Relaxed crystal structures

MnMoO4 (P2/c), relaxed in HSE06:
{"group": "P2/c", "cell": {"a": 4.809, "b": 5.796, "c": 4.931, "beta": 90.64}, "sites": [["Mn", "2e", 0, 0.192, 0.25], ["Mo", "2f", 0.5, 0.6862, 0.25], ["O", "4g", 0.2512, 0.1279, 0.6023], ["O", "4g", 0.2891, 0.3974, 0.0519]]}

YMoO3 (Pnma), relaxed in r2SCANh:
{"group": "Pnma", "cell": {"a": 5.795, "b": 7.767, "c": 5.384}, "sites": [["Y", "4c", 0.0708, 0.25, 0.4785], ["Mo", "4a", 0, 0, 0], ["O", "4c", 0.4371, 0.25, 0.6355], ["O", "8d", 0.1926, 0.564, 0.6836]]}

V3MoO6 (R3), relaxed in r2SCAN+U:
{"group": "R3", "cell": {"a": 5.098, "c": 14.124}, "sites": [["V", "3a", 0, 0, 0], ["V", "3a", 0, 0, 0.1992], ["V", "3a", 0, 0, 0.5005], ["Mo", "3a", 0, 0, 0.6973], ["O", "9b", 0.0048, 0.687, 0.5975], ["O", "9b", 0.0143, 0.3066, 0.1011]]}

V3MoO6 (R-3), relaxed in r2SCAN+U:
{"group": "R-3", "cell": {"a": 5.075, "c": 28.551}, "sites": [["V", "6c", 0, 0, 0.0785], ["V", "6c", 0, 0, 0.1759], ["V", "6c", 0, 0, 0.4272], ["Mo", "6c", 0, 0, 0.3273], ["O", "18f", 0.6942, -0.0008, 0.1264], ["O", "18f", 0.3128, 0.0096, 0.3784]]}
